Relaxed surfaces of ErMgNi (Cmcm)

Miller indices refer to the conventional cell with roughly a = 3.6 Å, b = 17.6 Å, c = 3.9 Å. A slab's termination, or an adsorbate's site, needn't be the most stable one. Unless it was free, the lattice is the bulk crystal's, which may come from another functional.

A (010) slab (4 Er, 4 Mg and 4 Ni atoms), relaxed in r2SCAN:
12
Lattice="3.5871 0 0 0 3.8913 0 0 0 31.1956" pbc="T T F"
Mg 0 2.918 7.655
Er 1.794 0.973 9.696
Ni 0 2.918 10.411
Ni 0 0.973 11.919
Er 1.794 2.918 12.69
Mg 0 0.973 14.757
Mg 1.794 2.918 16.439
Er 0 0.973 18.505
Ni 1.794 2.918 19.276
Ni 1.794 0.973 20.785
Er 0 2.918 21.499
Mg 1.794 0.973 23.54

A (111) slab (10 Er, 10 Mg and 10 Ni atoms), relaxed in r2SCAN:
30
Lattice="5.2924 0 0 1.2156 8.8883 0 0 0 26.7952" pbc="T T F"
Er 3.093 1.758 7.797
Ni 0.395 1.094 7.862
Mg 5.721 3.79 8.075
Mg 3.088 5.492 8.265
Er 5.751 7.508 8.642
Ni 3.08 8.269 8.688
Ni 3.353 0.669 10.193
Er 0.693 1.395 10.384
Mg 3.335 3.43 10.633
Mg 5.984 5.082 10.935
Er 3.332 7.127 11.173
Ni 5.98 7.845 11.323
Ni 0.908 0.252 12.89
Er 3.563 0.999 12.954
Mg 0.929 3.03 13.317
Mg 3.578 4.685 13.478
Er 0.944 6.715 13.841
Ni 3.599 7.463 13.905
Ni 5.034 8.758 15.473
Er 1.175 0.587 15.623
Mg 3.815 2.632 15.86
Mg 1.172 4.284 16.163
Er 3.813 6.319 16.411
Ni 1.154 7.045 16.602
Ni 2.643 8.334 18.107
Er 4.048 0.206 18.154
Mg 1.418 2.223 18.531
Mg 4.078 3.924 18.72
Ni 4.112 6.621 18.934
Er 1.413 5.956 18.998

A (101) slab (16 Er, 16 Mg and 16 Ni atoms), relaxed in r2SCAN:
48
Lattice="5.2924 0 0 0 17.5799 0 0 0 24.5112" pbc="T T F"
Er 3.131 1.529 7.728
Mg 0.463 3.568 7.691
Mg 3.109 5.221 7.691
Er 0.485 7.261 7.728
Ni 0.446 0.878 7.838
Ni 3.093 7.912 7.838
Ni 4.542 9.501 8.92
Mg 4.565 12.302 8.893
Mg 1.919 14.068 8.893
Ni 1.896 16.869 8.92
Er 1.925 10.251 8.961
Er 4.571 16.119 8.961
Ni 3.371 0.779 10.257
Er 0.706 1.523 10.3
Mg 3.338 3.558 10.341
Mg 0.692 5.232 10.341
Er 3.353 7.267 10.3
Ni 0.725 8.011 10.257
Er 4.79 10.272 11.537
Mg 2.131 12.348 11.531
Mg 4.778 14.022 11.531
Er 2.144 16.098 11.537
Ni 2.15 9.552 11.562
Ni 4.797 16.818 11.562
Ni 0.926 0.762 12.949
Ni 3.572 8.028 12.949
Er 3.579 1.482 12.974
Mg 0.945 3.558 12.98
Mg 3.591 5.232 12.98
Er 0.932 7.308 12.974
Er 2.37 10.313 14.211
Mg 5.031 12.348 14.17
Mg 2.385 14.022 14.17
Er 5.016 16.057 14.211
Ni 4.998 9.569 14.254
Ni 2.352 16.801 14.254
Ni 3.827 0.711 15.591
Er 1.151 1.461 15.55
Mg 3.803 3.512 15.618
Mg 1.157 5.278 15.618
Er 3.797 7.329 15.55
Ni 1.18 8.079 15.591
Ni 2.63 9.668 16.673
Ni 5.276 16.702 16.673
Er 5.237 10.319 16.783
Mg 2.613 12.358 16.82
Mg 5.26 14.011 16.82
Er 2.591 16.051 16.783

A (170) slab (12 Er, 12 Mg and 12 Ni atoms), relaxed in r2SCAN:
36
Lattice="3.8913 0 0 0 15.3261 0 0 0 27.2892" pbc="T T F"
Mg 0.973 8.136 7.822
Ni 0.973 12.872 8.191
Er 2.918 10.964 8.318
Er 0.973 0.187 8.676
Ni 2.918 13.759 9.183
Mg 2.918 2.866 9.45
Mg 0.973 5.351 9.694
Ni 0.973 9.925 9.883
Er 2.918 8.002 10.39
Er 0.973 12.662 10.802
Ni 2.918 10.734 11.16
Mg 2.918 0.006 11.35
Mg 0.973 2.369 11.783
Ni 0.973 6.931 12.004
Er 2.918 5.013 12.402
Er 0.973 9.692 12.817
Ni 2.918 7.775 13.223
Mg 2.918 12.309 13.509
Mg 0.973 14.771 13.78
Ni 0.973 3.979 14.067
Er 2.918 2.062 14.472
Er 0.973 6.741 14.887
Ni 2.918 4.823 15.285
Mg 2.918 9.385 15.506
Mg 0.973 11.748 15.939
Ni 0.973 1.02 16.129
Er 2.918 14.419 16.487
Er 0.973 3.752 16.899
Ni 2.918 1.83 17.406
Mg 2.918 6.403 17.595
Mg 0.973 8.888 17.839
Ni 0.973 13.321 18.106
Er 2.918 11.567 18.614
Er 0.973 0.79 18.971
Ni 2.918 14.208 19.099
Mg 2.918 3.618 19.467
